Relaxed structures: Ia-3 Mg3P2(110) on Pnma LaYO3(001)

1 cell of Mg3P2(110) on 2 of LaYO3(001), with [1-11] along [110]; the film is strained by +1.5% and +0.3% in the plane and −0.6% along its normal. The learned potential PET-MAD placed the film on the substrate, for up to three pairs of terminations. DFT then relaxed up to 6 Å on each side of the interface, with the rest of the substrate held and the rest of the film rigid, and the same atoms of each slab alone.

The interface (28 La, 60 Mg, 84 O, 40 P and 28 Y atoms), relaxed in r2SCAN+rVV10:
240
Lattice="6.0746 8.4871 0 -6.0746 8.4871 0 0 0 53.76" pbc="T T F"
O 2.263 4.059 6.862
O -3.814 8.67 6.859
O 2.26 8.67 6.859
O 2.263 12.546 6.862
O 0.551 6.366 7.271
O 0.551 14.853 7.271
La -3.135 6.367 7.386
La 2.94 6.367 7.386
La -2.817 10.608 7.566
La 3.257 10.608 7.566
Y 0.226 4.265 7.721
Y -5.851 8.466 7.721
Y 0.224 8.466 7.721
Y 0.226 12.752 7.721
O -0.42 2.121 7.863
O -0.42 10.608 7.863
O -1.766 4.893 8.759
O -1.77 7.842 8.752
O 4.305 7.842 8.752
O -1.766 13.38 8.759
O 1.014 4.527 9.678
O -5.064 8.207 9.678
O 1.011 8.207 9.678
O 1.014 13.014 9.678
O -3.353 10.609 9.805
O 2.721 10.609 9.805
La -0.327 6.364 10.44
La -0.327 14.851 10.44
Y -3.003 4.263 10.536
Y -3.004 8.466 10.537
Y 3.071 8.466 10.537
Y -3.003 12.751 10.536
La 0.363 2.122 10.715
La 0.363 10.609 10.715
O -2.684 6.366 11.32
O 3.391 6.366 11.32
O -1.178 3.657 11.694
O -1.178 9.074 11.694
O 4.896 9.074 11.694
O -1.178 12.144 11.694
O 1.859 3.657 12.375
O -4.215 9.074 12.375
O 1.859 9.074 12.375
O 1.859 12.144 12.375
O 0.364 6.365 12.738
O 0.364 14.852 12.738
La -2.735 10.609 13.409
La 3.339 10.609 13.409
Y 0 0 13.502
Y 0 4.244 13.502
Y 0 8.487 13.502
Y 0 12.731 13.502
La -3.339 6.365 13.595
La 2.735 6.365 13.595
O -0.364 2.122 14.265
O -0.364 10.609 14.265
O -1.859 4.83 14.628
O -1.859 7.901 14.628
O 4.215 7.901 14.628
O -1.859 13.317 14.628
O 1.178 4.83 15.309
O -4.896 7.901 15.309
O 1.178 7.901 15.309
O 1.178 13.317 15.309
O -3.401 10.609 15.672
O 2.674 10.609 15.672
La -0.302 6.365 16.342
La -0.302 14.852 16.342
Y -3.037 4.244 16.435
Y 3.037 4.244 16.435
Y -3.037 8.487 16.435
Y 3.037 8.487 16.435
La 0.302 2.122 16.528
La 0.302 10.609 16.528
O -2.674 6.365 17.199
O 3.401 6.365 17.199
O -1.178 3.657 17.562
O -1.178 9.074 17.562
O 4.896 9.074 17.562
O -1.178 12.144 17.562
O 1.859 3.657 18.243
O -4.215 9.074 18.243
O 1.859 9.074 18.243
O 1.859 12.144 18.243
O 0.364 6.365 18.605
O 0.364 14.852 18.605
La -2.735 10.609 19.276
La 3.339 10.609 19.276
Y 0 0 19.369
Y 0 4.244 19.369
Y 0 8.487 19.369
Y 0 12.731 19.369
La -3.339 6.365 19.462
La 2.735 6.365 19.462
O -0.364 2.122 20.133
O -0.364 10.609 20.133
O -1.859 4.83 20.495
O -1.859 7.901 20.495
O 4.215 7.901 20.495
O -1.859 13.317 20.495
O 1.229 7.88 21.13
O 1.247 13.368 21.09
O 1.184 4.796 21.202
O -4.921 7.96 21.241
O -3.384 10.623 21.573
O 2.686 10.576 21.552
La -0.295 6.415 22.211
Y 3.021 12.678 22.215
La -0.304 14.79 22.172
Y 3.039 8.44 22.306
La 0.312 2.195 22.396
Y -3.035 8.534 22.36
La 0.32 10.542 22.364
Y -3.025 12.729 22.386
O -2.681 6.327 22.978
O 3.405 6.376 23.108
O -0.929 12.357 23.12
O -0.996 8.804 23.224
O -1.25 3.714 23.452
O 4.891 9.085 23.49
O 1.643 3.598 24.062
O 1.762 9.058 24.086
O 1.873 12.159 24.161
O -4.006 9.112 24.294
O 0.527 14.806 24.465
O 0.311 6.393 24.551
La -3.264 5.927 25.105
Y -5.957 8.475 25.15
La 3.344 10.516 25.093
Y -0.225 12.726 25.133
Y -0.144 4.319 25.24
Y -0.217 8.505 25.212
La 2.775 6.508 25.445
O -2.249 13.041 25.736
O -0.257 2.103 25.83
La -3.259 10.917 25.753
O -0.868 10.613 25.934
O -2.175 4.082 26.298
O 4.573 7.628 26.326
O -1.705 7.191 26.588
P 1.533 8.872 27.484
Mg -0.001 2.351 27.741
P 1.162 4.674 27.78
Mg -0.094 10.768 27.793
P 1.055 13.396 27.752
Mg -0.513 15.455 27.827
Mg -0.153 6.953 27.908
Mg -3.096 6.902 28.015
P -4.622 8.823 28.015
Mg 3.185 12.235 28.069
Mg 2.936 4.816 29.562
Mg 2.809 8.788 29.599
P -1.604 2.396 29.73
Mg -2.841 9.124 29.905
Mg -0.228 4.549 29.986
P -1.617 6.768 30.006
P -1.541 11.269 29.971
P 4.487 6.841 30.064
Mg 0.05 13.342 30.109
Mg 0.005 0.379 30.215
P 1.473 4.909 31.839
Mg -3.283 6.61 31.915
Mg 3.184 11.123 31.895
Mg -0.001 7.114 31.958
P -4.326 8.988 32.035
P 1.724 8.965 32.009
Mg -0.027 10.792 32.062
Mg -3.197 11.324 32.13
Mg 3.171 6.788 32.2
P 1.434 12.987 32.213
Mg -0.02 0.562 33.852
Mg 0.049 4.575 33.909
P -1.593 6.638 33.935
P -1.593 2.595 34.133
P -1.592 11.083 34.131
Mg -0.322 13.341 34.072
Mg -2.86 8.822 34.191
P 4.487 7.039 34.328
Mg -3.165 4.633 34.412
Mg 2.841 9.101 34.355
P -4.631 9.16 36.04
Mg -0.311 6.89 36.097
Mg 0.061 10.855 36.095
P 1.161 4.714 36.236
Mg -3.174 11.36 36.151
P 1.156 13.201 36.234
Mg 2.907 6.556 36.317
Mg -0.317 2.534 36.376
P 1.447 8.757 36.432
Mg 0.06 15.547 36.376
Mg -3.171 4.806 38.061
Mg -3.233 8.821 38.117
P -1.587 10.878 38.141
P -1.593 6.839 38.338
P 4.484 6.839 38.339
Mg 3.214 9.103 38.282
Mg -0.324 13.062 38.396
P -1.597 2.799 38.537
Mg 0.045 4.856 38.562
Mg -0.013 8.873 38.617
P 1.445 13.406 40.246
Mg 2.833 6.617 40.303
Mg -2.868 11.142 40.302
P -4.346 8.963 40.444
P 1.735 8.963 40.445
Mg -0.013 15.606 40.361
Mg -0.013 2.317 40.526
P 1.449 4.517 40.64
Mg -2.87 6.786 40.581
Mg 2.827 11.308 40.584
Mg -0.02 9.049 42.267
Mg 0.049 13.063 42.324
P 4.483 6.637 42.359
P -1.576 2.605 42.531
Mg -0.335 4.885 42.478
P -1.588 11.092 42.529
Mg 3.222 8.829 42.574
P -1.585 7.06 42.718
Mg 2.88 4.622 42.813
Mg -3.203 9.096 42.758
P 1.447 9.174 44.434
Mg 0.064 2.371 44.518
Mg -0.215 15.386 44.473
Mg 2.927 11.336 44.556
P 1.245 13.216 44.624
P 1.114 4.737 44.701
Mg -3.083 6.576 44.815
Mg -0.316 11.059 44.794
Mg 0.023 7.105 44.867
P -4.525 8.815 44.926
Mg 3.082 4.744 46.224
Mg 3.03 8.728 46.269
Mg -2.452 9.145 46.522
P -1.613 2.316 46.581
Mg -0.816 4.638 46.556
P 4.55 6.816 46.723
Mg -0.106 0.365 46.809
P -1.568 6.892 46.799
Mg -0.044 13.266 46.82
P -1.559 11.365 46.945

The strained slab of Ia-3 Mg3P2(110) alone (60 Mg and 40 P atoms), relaxed in r2SCAN+rVV10:
100
Lattice="6.0746 8.4871 0 -6.0746 8.4871 0 0 0 33.6" pbc="T T F"
P 1.52 9.194 7.094
P 1.165 4.766 7.278
P 1.061 13.155 7.361
Mg -0.254 15.297 7.372
Mg 0.494 2.451 7.468
P -4.635 8.655 7.512
Mg 2.759 11.307 7.503
Mg 0.403 7.081 7.614
Mg -0.143 10.873 7.743
Mg -3.39 6.475 7.833
Mg 2.855 4.79 9.088
P -1.511 2.39 9.21
Mg 2.832 8.812 9.205
Mg -0.277 4.635 9.413
P -1.532 6.919 9.416
Mg -2.899 9.115 9.383
P 4.445 6.811 9.469
Mg -0.003 0.313 9.722
P -1.644 11.286 9.675
Mg 0.015 13.327 9.732
P 1.427 4.917 11.378
Mg -3.217 6.621 11.426
Mg 3.244 11.131 11.4
Mg 0.011 7.11 11.509
P -4.345 8.952 11.573
P 1.747 8.963 11.569
Mg 3.179 6.753 11.717
Mg -0.015 10.778 11.653
Mg -3.275 11.314 11.724
P 1.469 12.992 11.76
Mg -0.021 0.557 13.389
Mg 0.049 4.571 13.446
P -1.594 6.633 13.473
Mg -0.323 13.336 13.61
P -1.594 2.59 13.671
Mg -2.861 8.817 13.729
P -1.593 11.079 13.669
Mg -3.166 4.628 13.95
P 4.486 7.034 13.866
Mg 2.84 9.096 13.892
Mg -0.311 6.885 15.635
P -4.632 9.155 15.578
Mg 0.06 10.85 15.632
Mg -3.174 11.355 15.689
P 1.161 4.709 15.773
P 1.156 13.196 15.772
Mg -0.318 2.529 15.914
Mg 2.907 6.551 15.854
Mg 0.059 15.542 15.914
P 1.447 8.752 15.969
Mg -3.172 4.801 17.599
Mg -3.233 8.816 17.654
P -1.588 10.873 17.678
Mg 3.214 9.098 17.82
P -1.593 6.834 17.875
P 4.483 6.834 17.876
Mg -0.325 13.057 17.933
P -1.597 2.794 18.075
Mg 0.044 4.851 18.1
Mg -0.014 8.869 18.154
Mg 2.832 6.613 19.841
Mg -2.869 11.137 19.84
P 1.444 13.401 19.784
Mg -0.014 15.601 19.898
P -4.347 8.958 19.982
P 1.734 8.958 19.983
Mg -0.013 2.312 20.064
Mg -2.871 6.781 20.119
Mg 2.827 11.303 20.122
P 1.448 4.513 20.177
Mg -0.021 9.044 21.805
P 4.482 6.632 21.897
Mg 0.049 13.058 21.862
Mg -0.336 4.88 22.016
P -1.577 2.6 22.068
Mg 3.221 8.824 22.112
P -1.589 11.088 22.067
P -1.586 7.055 22.255
Mg -3.204 9.091 22.296
Mg 2.88 4.618 22.351
P 1.447 9.169 23.972
Mg -0.216 15.381 24.011
Mg 0.063 2.366 24.056
Mg 2.926 11.331 24.094
P 1.113 4.733 24.239
P 1.244 13.211 24.162
Mg -0.316 11.054 24.331
Mg -3.084 6.571 24.353
Mg 0.023 7.1 24.404
P -4.526 8.81 24.463
Mg 3.081 4.739 25.762
Mg 3.029 8.723 25.806
P -1.614 2.311 26.119
Mg -0.816 4.633 26.094
Mg -2.452 9.14 26.06
Mg -0.107 0.361 26.347
P 4.549 6.811 26.261
P -1.568 6.888 26.337
Mg -0.045 13.261 26.358
P -1.56 11.361 26.483

The interface (28 La, 60 Mg, 84 O, 40 P and 28 Y atoms), relaxed in r2SCAN+rVV10:
240
Lattice="6.0746 8.4871 0 -6.0746 8.4871 0 0 0 53.76" pbc="T T F"
O 2.263 4.059 6.847
O -3.814 8.67 6.844
O 2.26 8.67 6.844
O 2.263 12.546 6.847
O 0.551 6.366 7.256
O 0.551 14.853 7.256
La -3.135 6.367 7.371
La 2.94 6.367 7.371
La -2.817 10.608 7.551
La 3.257 10.608 7.551
Y 0.226 4.265 7.706
Y -5.851 8.466 7.706
Y 0.224 8.466 7.706
Y 0.226 12.752 7.706
O -0.42 2.121 7.848
O -0.42 10.608 7.848
O -1.766 4.893 8.744
O -1.77 7.842 8.737
O 4.305 7.842 8.737
O -1.766 13.38 8.744
O 1.014 4.527 9.664
O -5.064 8.207 9.664
O 1.011 8.207 9.664
O 1.014 13.014 9.664
O -3.353 10.609 9.79
O 2.721 10.609 9.79
La -0.327 6.364 10.425
La -0.327 14.851 10.425
Y -3.003 4.263 10.521
Y -3.004 8.466 10.522
Y 3.071 8.466 10.522
Y -3.003 12.751 10.521
La 0.363 2.122 10.7
La 0.363 10.609 10.7
O -2.684 6.366 11.306
O 3.391 6.366 11.306
O -1.178 3.657 11.679
O -1.178 9.074 11.679
O 4.896 9.074 11.679
O -1.178 12.144 11.679
O 1.859 3.657 12.361
O -4.215 9.074 12.361
O 1.859 9.074 12.361
O 1.859 12.144 12.361
O 0.364 6.365 12.723
O 0.364 14.852 12.723
La -2.735 10.609 13.394
La 3.339 10.609 13.394
Y 0 0 13.487
Y 0 4.244 13.487
Y 0 8.487 13.487
Y 0 12.731 13.487
La -3.339 6.365 13.58
La 2.735 6.365 13.58
O -0.364 2.122 14.25
O -0.364 10.609 14.25
O -1.859 4.83 14.613
O -1.859 7.901 14.613
O 4.215 7.901 14.613
O -1.859 13.317 14.613
O 1.178 4.83 15.294
O -4.896 7.901 15.294
O 1.178 7.901 15.294
O 1.178 13.317 15.294
O -3.401 10.609 15.657
O 2.674 10.609 15.657
La -0.302 6.365 16.327
La -0.302 14.852 16.327
Y -3.037 4.244 16.421
Y 3.037 4.244 16.421
Y -3.037 8.487 16.421
Y 3.037 8.487 16.421
La 0.302 2.122 16.514
La 0.302 10.609 16.514
O -2.674 6.365 17.184
O 3.401 6.365 17.184
O -1.178 3.657 17.547
O -1.178 9.074 17.547
O 4.896 9.074 17.547
O -1.178 12.144 17.547
O 1.859 3.657 18.228
O -4.215 9.074 18.228
O 1.859 9.074 18.228
O 1.859 12.144 18.228
O 0.364 6.365 18.591
O 0.364 14.852 18.591
La -2.735 10.609 19.261
La 3.339 10.609 19.261
Y 0 0 19.354
Y 0 4.244 19.354
La -3.339 6.365 19.448
La 2.735 6.365 19.448
Y 0 8.487 19.354
Y 0 12.731 19.354
O -0.364 2.122 20.118
O -0.364 10.609 20.118
O -1.859 4.83 20.481
O -1.859 7.901 20.481
O 4.215 7.901 20.481
O -1.859 13.317 20.481
O 1.201 4.836 21.138
O -4.818 7.816 21.051
O 1.192 7.904 21.172
O 1.153 13.272 21.213
O -3.39 10.65 21.548
O 2.696 10.601 21.553
La -0.305 14.907 22.147
La -0.297 6.321 22.236
Y -3.063 8.528 22.184
Y 3.028 4.299 22.286
La 0.305 2.252 22.362
Y 3.044 8.495 22.357
La 0.319 10.552 22.422
Y 3.03 12.703 22.35
O -2.714 6.411 22.964
O 5.154 8.877 23.025
O 3.397 6.36 23.075
O -1.017 3.966 23.276
O -1.283 9.033 23.479
O -1.22 12.148 23.525
O 1.597 9.114 24.018
O 1.782 3.732 24.092
O -4.258 9.083 24.07
O 1.879 12.029 24.157
O 0.404 14.869 24.516
O 0.38 6.361 24.572
Y 5.845 8.516 25.028
La -2.732 10.655 24.964
La -3.33 6.829 25.124
Y 0.072 12.715 25.196
Y -0.247 4.283 25.291
Y -0.172 8.405 25.309
La 2.745 6.255 25.368
O 3.821 8.163 25.555
La 2.794 10.31 25.658
O -0.901 2.105 25.849
O -0.255 10.629 25.882
O -1.92 5.4 26.237
O -2.201 8.685 26.304
O -1.559 13.494 26.617
P 1.6 3.419 27.504
Mg -0.164 1.693 27.642
P -4.94 7.928 27.684
P 1.419 8.165 27.67
Mg -0.256 14.453 27.745
Mg 0.191 10.377 27.778
Mg -2.692 5.683 27.965
Mg -3.013 9.417 27.966
P 1.508 12.502 27.999
Mg -2.43 12.808 28.286
Mg -0.149 7.842 29.623
Mg 3.017 8.21 29.614
Mg 0.316 3.864 29.704
P -1.393 10.297 29.788
P 4.753 10.147 29.896
P -1.545 14.54 29.903
Mg 3.068 11.971 30.027
Mg 0.154 16.477 30.043
P -1.51 5.715 30.115
Mg -0.009 12.559 30.139
Mg -3.061 10.293 31.716
Mg 3.041 5.792 31.846
P 1.465 7.869 31.754
Mg -3.327 6.074 31.935
P 1.434 3.808 32.033
Mg 0.183 10.009 32.041
P 1.517 12.25 32.052
Mg -0.202 1.832 32.214
P -4.591 8.262 32.185
Mg -0.103 5.881 32.28
P -1.563 10.376 33.915
Mg 2.749 8.112 33.971
Mg 3.123 12.075 33.972
Mg -0.106 12.576 34.03
P -1.854 5.933 34.114
P 4.228 5.933 34.113
Mg -0.106 16.262 34.195
Mg -2.946 8.278 34.253
P 4.507 9.975 34.309
Mg -3.323 12.243 34.25
Mg -0.098 6.019 35.936
Mg -0.168 10.033 35.993
P 1.475 12.095 36.02
Mg 0.204 1.824 36.157
P -4.601 8.054 36.216
P 1.474 8.052 36.218
Mg -3.333 5.792 36.276
P 1.469 4.009 36.413
Mg 3.115 6.071 36.439
Mg 3.046 10.09 36.497
P -1.562 6.13 38.125
Mg -3.02 8.33 38.236
Mg 0.192 12.347 38.182
Mg -0.179 16.312 38.179
P -1.28 10.171 38.32
P 4.799 10.171 38.319
Mg -3.026 12.014 38.401
Mg -0.179 4.03 38.461
Mg 0.198 7.991 38.461
P -1.566 14.214 38.516
Mg 3.052 10.263 40.146
Mg -2.961 5.791 40.201
P -4.606 7.848 40.225
P 1.472 3.809 40.423
Mg 2.741 6.073 40.367
P 1.474 12.296 40.422
Mg 0.205 1.544 40.48
P 1.478 8.256 40.622
Mg -0.164 10.313 40.647
Mg -0.106 14.331 40.701
P 4.488 10.378 42.328
Mg -0.102 4.107 42.429
Mg -3.288 8.132 42.365
Mg -2.914 12.065 42.358
P -1.86 5.924 42.516
P 4.226 5.937 42.515
Mg -0.131 7.78 42.571
Mg 3.092 8.264 42.657
P -1.548 9.973 42.701
Mg 2.716 12.239 42.685
Mg -0.116 1.567 44.343
P 1.537 3.609 44.403
Mg -0.105 14.573 44.355
P -4.557 8.079 44.609
Mg 2.784 5.779 44.706
P 1.405 7.963 44.662
Mg 0.15 10.252 44.668
Mg -2.96 6.07 44.876
P 1.389 12.494 44.87
Mg -2.975 10.101 44.99
Mg 3.272 8.429 46.229
Mg 0.02 4.025 46.322
Mg -0.539 7.81 46.463
Mg 3.186 12.077 46.592
Mg -0.632 12.436 46.615
P -1.55 14.727 46.565
P -1.175 1.742 46.704
Mg 0.129 16.576 46.698
P -1.3 10.123 46.798
P -1.641 5.693 46.971

The strained slab of Ia-3 Mg3P2(110) alone (60 Mg and 40 P atoms), relaxed in r2SCAN+rVV10:
100
Lattice="6.0746 8.4871 0 -6.0746 8.4871 0 0 0 33.6" pbc="T T F"
P 1.427 3.561 7.077
Mg -0.078 1.64 7.235
P 1.458 8.028 7.243
Mg 0.004 14.547 7.239
P -4.648 8.097 7.317
Mg 2.356 5.772 7.522
Mg 0.655 10.274 7.483
P 1.504 12.585 7.468
Mg -3.132 6.167 7.767
Mg -3.21 10.185 7.818
P -1.657 14.592 9.115
Mg -0.134 7.8 9.184
Mg 2.977 8.346 9.233
Mg 0.208 3.854 9.26
P -1.231 10.177 9.342
P 4.732 10.181 9.439
Mg 3.033 12.054 9.498
Mg -0.168 12.544 9.529
P -1.564 5.736 9.63
Mg 0.126 16.501 9.579
Mg -2.996 10.285 11.235
Mg 3.098 5.81 11.287
P 1.475 7.853 11.33
P 1.476 3.821 11.529
Mg -3.343 6.082 11.477
P 1.459 12.308 11.525
Mg 0.221 10.027 11.569
Mg -0.163 1.854 11.75
P -4.596 8.278 11.706
Mg -0.092 5.876 11.808
P -1.561 10.383 13.422
Mg 2.752 8.119 13.478
Mg 3.126 12.081 13.479
Mg -0.103 12.583 13.537
P -1.851 5.939 13.621
P 4.231 5.94 13.62
Mg -0.103 16.268 13.703
Mg -2.943 8.285 13.761
P 4.51 9.981 13.816
Mg -3.32 12.25 13.757
Mg -0.095 6.026 15.444
Mg -0.165 10.039 15.501
P 1.478 12.102 15.527
Mg 0.206 1.831 15.664
P -4.599 8.06 15.723
P 1.477 8.059 15.725
Mg -3.331 5.799 15.783
P 1.472 4.016 15.92
Mg 3.118 6.078 15.946
Mg 3.049 10.096 16.004
P -1.559 6.137 17.632
Mg -3.017 8.337 17.743
Mg 0.195 12.354 17.689
Mg -0.177 16.319 17.687
P -1.277 10.178 17.828
P 4.802 10.178 17.826
Mg -3.023 12.02 17.909
Mg -0.176 4.036 17.968
Mg 0.201 7.998 17.968
P -1.563 14.221 18.024
Mg -2.958 5.797 19.709
P -4.603 7.855 19.733
Mg 3.055 10.269 19.653
P 1.475 3.816 19.931
Mg 2.744 6.08 19.874
P 1.476 12.303 19.93
Mg 0.208 1.551 19.988
P 1.481 8.263 20.129
Mg -0.161 10.32 20.154
Mg -0.103 14.337 20.209
P 4.491 10.385 21.835
Mg -0.099 4.113 21.936
Mg -3.285 8.139 21.872
Mg -2.911 12.072 21.865
P -1.857 5.93 22.023
P 4.229 5.944 22.022
Mg -0.128 7.787 22.079
Mg 3.095 8.271 22.164
P -1.545 9.979 22.209
Mg 2.719 12.245 22.193
Mg -0.113 1.574 23.85
P 1.54 3.616 23.911
Mg -0.102 14.58 23.862
P -4.554 8.086 24.117
Mg 2.787 5.785 24.214
P 1.408 7.97 24.169
Mg 0.153 10.258 24.175
Mg -2.957 6.076 24.383
P 1.392 12.501 24.377
Mg -2.972 10.107 24.497
Mg 3.275 8.436 25.737
Mg 0.022 4.032 25.83
Mg -0.537 7.816 25.97
Mg 3.189 12.083 26.099
Mg -0.629 12.442 26.122
P -1.547 14.733 26.073
P -1.172 1.748 26.211
Mg 0.132 16.582 26.205
P -1.297 10.13 26.305
P -1.638 5.7 26.478
